Computed properties of LaIrPtSi2 (P4/nmm)

The starting structure is a guess, made by putting other elements into another crystal's structure, and relaxing or resizing it with learned potentials.

The geometry is from r2SCAN (VASP, 450 eV cutoff) under symmetry constraints. Values from PBEsol (VASP) and the machine-learned potential PET-OMAD-S follow a separate relaxation.

Computing times, on virtual CPUs of a shared Intel Xeon server
Method | k-points | One run
r2SCAN (VASP) | 8×8×4 | not given
r2SCAN (GPAW) | 8×8×4 | 8.1 min on 8 CPUs
PBEsol (VASP) | 8×8×4 | not given
mBEEF (VASP) | 8×8×4 | not given
HSE06 (VASP) | 8×8×4 | not given
N12-SX (VASP) | 8×8×4 | not given
PET-OMAD-S | n/a | under 1 s on 1 CPU
One run is the wall time to compute the 10-atom cell from scratch, at fixed geometry with those k-points, plus any analysis of its bands, orbitals and charges, which differs between methods. HSE06 (VASP) takes its exact exchange from every second k-point along each axis. N12-SX (VASP) takes its exact exchange from every second k-point along each axis.

The density of states is a broadened average over interpolated bands, and can be 20% or more from the value at the Fermi level itself.

The crystal is tetragonal (P4/nmm). Its primitive cell in extended XYZ format, in Å:
10
Lattice="4.2204 0 0 0 4.2204 0 0 0 10.03" pbc="T T T"
Si 0 0 5.015
Si 2.11 2.11 5.015
Si 2.11 0 8.78
Si 0 2.11 1.25
La 2.11 0 2.569
La 0 2.11 7.461
Ir 0 0 0
Ir 2.11 2.11 0
Pt 2.11 0 6.258
Pt 0 2.11 3.772

At 0 K, PBEsol finds no imaginary vibration at the zone centre.

Property | r2SCAN | PBEsol | PET-OMAD-S
Formation energy (eV/atom) | −1.204 | −1.156 | −1.138
Volume per atom (Å³) | 17.87 | 17.51 | 17.51
Bulk modulus (GPa) | n/a | n/a | 155
Density of states at E_F (states/eV per atom) | 0.30 | 0.35 | n/a
Highest phonon at Γ (cm⁻¹) | n/a | 418 | 394

It has no band gap in r2SCAN. It has none in HSE06 or N12-SX either.